Monoclinic CaWSe4 from first principles

CaWSe4 was modelled from SrWO4 (P2/c; itself a constructed crystal) by replacing Sr by Ca, then replacing O by Se.

Structure relaxed by HSE06 in the program VASP. Relaxed separately: r2SCAN (VASP) and the machine-learned potential PET-MAD-S 1.6.

Computing times, on virtual CPUs of a shared AMD EPYC server
Method | k-points | One run
HSE06 (VASP) | 3×3×3 | 21 min on 16 CPUs
r2SCAN (VASP) | 4×4×4 | 5 min on 2 CPUs
SCAN (VASP) | 4×4×4 | 8.3 min on 2 CPUs
mBEEF (VASP) | 4×4×4 | 8 min on 2 CPUs
r2SCAN0 (VASP) | 2×2×2 | 5.3 min on 8 CPUs
PET-MAD-S 1.6 | n/a | under 1 s on 1 CPU
One run is the wall time to compute the 12-atom cell from scratch, at fixed geometry with those k-points, plus any analysis of its bands, orbitals and charges, which differs between methods. Semilocal runs correct the energies, forces and stresses of HSE06 (VASP) for a coarse k-mesh, and a single run's time leaves them out.

Spin-orbit coupling is left out of the properties listed below, though the crystal holds W. The HSE06 k-mesh is coarse, which can put its gap about 0.05 eV off.

The crystal is monoclinic (P2/c). Its primitive cell in fractional coordinates:
a, b, c = 6.69, 7.047, 6.669 Å; α, β, γ = 90°, 103.62°, 90°
Se 0.2384 0.0991 0.1345
Se 0.7616 0.9009 0.8655
Se 0.7616 0.0991 0.3655
Se 0.2384 0.9009 0.6345
Se 0.2893 0.4191 0.5058
Se 0.7107 0.5809 0.4942
Se 0.7107 0.4191 0.9942
Se 0.2893 0.5809 0.0058
Ca 0 0.2772 0.75
Ca 0 0.7228 0.25
W 0.5 0.6802 0.75
W 0.5 0.3198 0.25

Ca has 8 Se at 2.96 to 3.28 Å; W has 6 Se at 2.33 to 2.64 Å.

Method | Band gap (eV) | Formation energy (eV/atom) | Volume per atom (Å³) | Bulk modulus (GPa)
HSE06 | 0.59 | −0.745 | 25.47 | n/a
r2SCAN | 0.19 | −0.834 | 25.55 | n/a
PET-MAD-S 1.6 | n/a | n/a | 25.21 | 47

In HSE06 the valence edge is mainly Se p. r2SCAN0 typically makes a semiconductor's gap 0.7 eV too wide. The hybrid r2SCAN0 in the program VASP disagrees on the band gap, giving 1.44 eV.

At 0 K, PET-MAD-S 1.6 finds no imaginary vibration in a supercell of 48 atoms.